Relaxed crystal structures

KTi22N22 (P4/mmm), relaxed in r2SCAN:
{"group": "P4/mmm", "cell": {"a": 4.213, "c": 27.372}, "sites": [["K", "1a", 0, 0, 0], ["N", "2g", 0, 0, 0.1094], ["N", "2h", 0.5, 0.5, 0.1109], ["Ti", "4i", 0, 0.5, 0.1171], ["Ti", "2g", 0, 0, 0.1906], ["Ti", "2h", 0.5, 0.5, 0.1909], ["N", "4i", 0, 0.5, 0.1899], ["N", "2g", 0, 0, 0.2681], ["N", "2h", 0.5, 0.5, 0.2682], ["Ti", "4i", 0, 0.5, 0.267], ["Ti", "2g", 0, 0, 0.3459], ["Ti", "2h", 0.5, 0.5, 0.3458], ["N", "4i", 0, 0.5, 0.3445], ["N", "2g", 0, 0, 0.4229], ["N", "2h", 0.5, 0.5, 0.4229], ["Ti", "4i", 0, 0.5, 0.4221], ["Ti", "1b", 0, 0, 0.5], ["Ti", "1d", 0.5, 0.5, 0.5], ["N", "2e", 0, 0.5, 0.5]]}

Na2Ti3N4 (P-3m1), relaxed in r2SCAN:
{"group": "P-3m1", "cell": {"a": 3.027, "c": 13.739}, "sites": [["Ti", "1a", 0, 0, 0], ["N", "2d", "1/3", "2/3", 0.0879], ["Ti", "2d", "2/3", "1/3", 0.184], ["N", "2c", 0, 0, 0.2551], ["Na", "2d", "1/3", "2/3", 0.3761]]}

BaTi18N18 (P4/mmm), relaxed in r2SCAN:
{"group": "P4/mmm", "cell": {"a": 4.216, "c": 22.836}, "sites": [["Ba", "1a", 0, 0, 0], ["N", "2g", 0, 0, 0.1247], ["N", "2h", 0.5, 0.5, 0.1264], ["Ti", "4i", 0, 0.5, 0.1345], ["Ti", "2g", 0, 0, 0.2223], ["Ti", "2h", 0.5, 0.5, 0.2234], ["N", "4i", 0, 0.5, 0.2213], ["N", "2g", 0, 0, 0.3155], ["N", "2h", 0.5, 0.5, 0.3154], ["Ti", "4i", 0, 0.5, 0.3134], ["Ti", "2g", 0, 0, 0.4089], ["Ti", "2h", 0.5, 0.5, 0.4082], ["N", "4i", 0, 0.5, 0.4067], ["N", "1b", 0, 0, 0.5], ["N", "1d", 0.5, 0.5, 0.5], ["Ti", "2e", 0, 0.5, 0.5]]}

BaTi18N18 (Cmmm), no spin, relaxed in r2SCAN:
{"group": "Cmmm", "cell": {"a": 5.94, "b": 5.982, "c": 22.603}, "sites": [["Ba", "2a", 0, 0, 0], ["N", "8o", 0.2469, 0, 0.1215], ["Ti", "8n", 0, 0.2565, 0.1309], ["Ti", "8o", 0.2479, 0, 0.2198], ["N", "8n", 0, 0.2507, 0.2187], ["N", "8o", 0.2497, 0, 0.3135], ["Ti", "8n", 0, 0.2505, 0.3116], ["Ti", "8o", 0.25, 0, 0.4076], ["N", "8n", 0, 0.25, 0.4057], ["N", "4h", 0.25, 0, 0.5], ["Ti", "4j", 0, 0.2499, 0.5]]}

BiTi3N3 (P4/nmm), no spin, relaxed in r2SCAN:
{"group": "P4/nmm", "origin": 2, "cell": {"a": 4.175, "c": 11.055}, "sites": [["Bi", "2c", 0.25, 0.25, 0.0413], ["Ti", "2c", 0.25, 0.25, 0.3099], ["Ti", "2c", 0.25, 0.25, 0.6856], ["Ti", "2b", 0.75, 0.25, 0.5], ["N", "2c", 0.25, 0.25, 0.5018], ["N", "4f", 0.75, 0.25, 0.3075]]}

Ti3SbN3 (P4/mmm), no spin, relaxed in r2SCAN:
{"group": "P4/mmm", "cell": {"a": 2.952, "c": 10.192}, "sites": [["Ti", "1a", 0, 0, 0], ["Ti", "2h", 0.5, 0.5, 0.2074], ["Sb", "1d", 0.5, 0.5, 0.5], ["N", "1c", 0.5, 0.5, 0], ["N", "2g", 0, 0, 0.2071]]}

Ti3N3Te (P4/mmm), no spin, relaxed in r2SCAN:
{"group": "P4/mmm", "cell": {"a": 2.969, "c": 10.158}, "sites": [["Ti", "1a", 0, 0, 0], ["Ti", "2h", 0.5, 0.5, 0.2037], ["N", "1c", 0.5, 0.5, 0], ["N", "2g", 0, 0, 0.2085], ["Te", "1d", 0.5, 0.5, 0.5]]}

BiTi11N11 (P4/nmm), relaxed in r2SCAN:
{"group": "P4/nmm", "origin": 2, "cell": {"a": 4.214, "c": 28.004}, "sites": [["Bi", "2c", 0.25, 0.25, 0.0164], ["Ti", "2c", 0.25, 0.25, 0.1225], ["Ti", "2c", 0.25, 0.25, 0.8756], ["N", "4f", 0.75, 0.25, 0.1217], ["N", "2c", 0.25, 0.25, 0.1969], ["N", "2c", 0.25, 0.25, 0.8037], ["Ti", "4f", 0.75, 0.25, 0.1973], ["Ti", "2c", 0.25, 0.25, 0.2728], ["Ti", "2c", 0.25, 0.25, 0.7279], ["N", "4f", 0.75, 0.25, 0.2733], ["N", "2c", 0.25, 0.25, 0.3484], ["N", "2c", 0.25, 0.25, 0.6519], ["Ti", "4f", 0.75, 0.25, 0.3492], ["Ti", "2c", 0.25, 0.25, 0.4239], ["Ti", "2c", 0.25, 0.25, 0.5759], ["N", "4f", 0.75, 0.25, 0.4246], ["N", "2c", 0.25, 0.25, 0.4999], ["Ti", "2b", 0.75, 0.25, 0.5]]}

PbTi11N11 (P4/nmm), relaxed in r2SCAN:
{"group": "P4/nmm", "origin": 2, "cell": {"a": 4.209, "c": 28.243}, "sites": [["Pb", "2c", 0.25, 0.25, 0.0205], ["Ti", "2c", 0.25, 0.25, 0.1259], ["Ti", "2c", 0.25, 0.25, 0.8731], ["N", "4f", 0.75, 0.25, 0.1245], ["N", "2c", 0.25, 0.25, 0.1991], ["N", "2c", 0.25, 0.25, 0.8015], ["Ti", "4f", 0.75, 0.25, 0.1998], ["Ti", "2c", 0.25, 0.25, 0.2746], ["Ti", "2c", 0.25, 0.25, 0.7259], ["N", "4f", 0.75, 0.25, 0.2751], ["N", "2c", 0.25, 0.25, 0.3495], ["N", "2c", 0.25, 0.25, 0.6506], ["Ti", "4f", 0.75, 0.25, 0.3503], ["Ti", "2c", 0.25, 0.25, 0.4246], ["Ti", "2c", 0.25, 0.25, 0.5753], ["N", "4f", 0.75, 0.25, 0.4252], ["N", "2c", 0.25, 0.25, 0.5], ["Ti", "2b", 0.75, 0.25, 0.5]]}

Ti11SnN11 (P4/mmm), relaxed in r2SCAN:
{"group": "P4/mmm", "cell": {"a": 2.977, "c": 27.286}, "sites": [["Ti", "1a", 0, 0, 0], ["Ti", "2g", 0, 0, 0.1549], ["Ti", "2g", 0, 0, 0.3111], ["Ti", "2h", 0.5, 0.5, 0.0779], ["Ti", "2h", 0.5, 0.5, 0.2334], ["Ti", "2h", 0.5, 0.5, 0.3882], ["Sn", "1d", 0.5, 0.5, 0.5], ["N", "1c", 0.5, 0.5, 0], ["N", "2g", 0, 0, 0.0775], ["N", "2g", 0, 0, 0.2327], ["N", "2g", 0, 0, 0.3876], ["N", "2h", 0.5, 0.5, 0.1558], ["N", "2h", 0.5, 0.5, 0.3119]]}

PbTi11N11 (P4/nmm), no spin, relaxed in r2SCAN:
{"group": "P4/nmm", "origin": 2, "cell": {"a": 4.214, "c": 28.021}, "sites": [["Pb", "2c", 0.25, 0.25, 0.0251], ["N", "2c", 0.25, 0.25, 0.1213], ["N", "2c", 0.25, 0.25, 0.878], ["Ti", "4f", 0.75, 0.25, 0.1244], ["Ti", "2c", 0.25, 0.25, 0.1975], ["Ti", "2c", 0.25, 0.25, 0.8021], ["N", "4f", 0.75, 0.25, 0.1967], ["N", "2c", 0.25, 0.25, 0.2734], ["N", "2c", 0.25, 0.25, 0.7265], ["Ti", "4f", 0.75, 0.25, 0.2729], ["Ti", "2c", 0.25, 0.25, 0.3494], ["Ti", "2c", 0.25, 0.25, 0.6509], ["N", "4f", 0.75, 0.25, 0.3483], ["N", "2c", 0.25, 0.25, 0.4247], ["N", "2c", 0.25, 0.25, 0.5753], ["Ti", "4f", 0.75, 0.25, 0.4239], ["Ti", "2c", 0.25, 0.25, 0.4999], ["N", "2b", 0.75, 0.25, 0.5]]}

PbTi13N13 (P4/nmm), relaxed in r2SCAN:
{"group": "P4/nmm", "origin": 2, "cell": {"a": 4.212, "c": 32.48}, "sites": [["Pb", "2c", 0.25, 0.25, 0.0179], ["Ti", "2c", 0.25, 0.25, 0.1095], ["Ti", "2c", 0.25, 0.25, 0.8896], ["N", "4f", 0.75, 0.25, 0.1083], ["N", "2c", 0.25, 0.25, 0.1731], ["N", "2c", 0.25, 0.25, 0.8274], ["Ti", "4f", 0.75, 0.25, 0.1737], ["Ti", "2c", 0.25, 0.25, 0.2389], ["Ti", "2c", 0.25, 0.25, 0.7616], ["N", "4f", 0.75, 0.25, 0.2391], ["N", "2c", 0.25, 0.25, 0.3039], ["N", "2c", 0.25, 0.25, 0.6962], ["Ti", "4f", 0.75, 0.25, 0.3045], ["Ti", "2c", 0.25, 0.25, 0.3693], ["Ti", "2c", 0.25, 0.25, 0.6307], ["N", "4f", 0.75, 0.25, 0.3695], ["N", "2c", 0.25, 0.25, 0.4348], ["N", "2c", 0.25, 0.25, 0.5653], ["Ti", "4f", 0.75, 0.25, 0.4345], ["Ti", "2c", 0.25, 0.25, 0.5], ["N", "2b", 0.75, 0.25, 0.5]]}

InTi3N3 (P4/mmm), no spin, relaxed in r2SCAN:
{"group": "P4/mmm", "cell": {"a": 2.939, "c": 10.503}, "sites": [["In", "1a", 0, 0, 0], ["Ti", "1d", 0.5, 0.5, 0.5], ["Ti", "2g", 0, 0, 0.3003], ["N", "1b", 0, 0, 0.5], ["N", "2h", 0.5, 0.5, 0.2973]]}

BiTi11N11 (I4/mmm), relaxed in r2SCAN:
{"group": "I4/mmm", "cell": {"a": 2.992, "c": 108.91}, "sites": [["Bi", "4e", 0, 0, 0.0176], ["Ti", "4e", 0, 0, 0.0462], ["N", "4e", 0, 0, 0.0651], ["Ti", "4e", 0, 0, 0.0847], ["N", "4e", 0, 0, 0.1042], ["Ti", "4e", 0, 0, 0.1236], ["N", "4e", 0, 0, 0.1431], ["Ti", "4e", 0, 0, 0.1626], ["N", "4e", 0, 0, 0.182], ["Ti", "4e", 0, 0, 0.2014], ["N", "4e", 0, 0, 0.2208], ["Ti", "4e", 0, 0, 0.2402], ["N", "4e", 0, 0, 0.2597], ["Ti", "4e", 0, 0, 0.2791], ["N", "4e", 0, 0, 0.2986], ["Ti", "4e", 0, 0, 0.3181], ["N", "4e", 0, 0, 0.3375], ["Ti", "4e", 0, 0, 0.3569], ["N", "4e", 0, 0, 0.3763], ["Ti", "4e", 0, 0, 0.3956], ["N", "4e", 0, 0, 0.4151], ["Ti", "4e", 0, 0, 0.4346], ["N", "4e", 0, 0, 0.4538]]}

BiTi11N11 (P4/nmm), relaxed in r2SCAN:
{"group": "P4/nmm", "origin": 2, "cell": {"a": 2.992, "c": 54.585}, "sites": [["Bi", "2c", 0.25, 0.25, 0.0364], ["Ti", "2c", 0.25, 0.25, 0.0933], ["N", "2c", 0.25, 0.25, 0.1312], ["Ti", "2c", 0.25, 0.25, 0.1704], ["N", "2c", 0.25, 0.25, 0.2091], ["Ti", "2c", 0.25, 0.25, 0.2479], ["N", "2c", 0.25, 0.25, 0.2868], ["Ti", "2c", 0.25, 0.25, 0.3257], ["N", "2c", 0.25, 0.25, 0.3644], ["Ti", "2c", 0.25, 0.25, 0.4031], ["N", "2c", 0.25, 0.25, 0.4418], ["Ti", "2c", 0.25, 0.25, 0.4805], ["N", "2c", 0.25, 0.25, 0.5193], ["Ti", "2c", 0.25, 0.25, 0.5581], ["N", "2c", 0.25, 0.25, 0.5969], ["Ti", "2c", 0.25, 0.25, 0.6358], ["N", "2c", 0.25, 0.25, 0.6745], ["Ti", "2c", 0.25, 0.25, 0.7133], ["N", "2c", 0.25, 0.25, 0.7519], ["Ti", "2c", 0.25, 0.25, 0.7905], ["N", "2c", 0.25, 0.25, 0.8293], ["Ti", "2c", 0.25, 0.25, 0.8684], ["N", "2c", 0.25, 0.25, 0.9066]]}
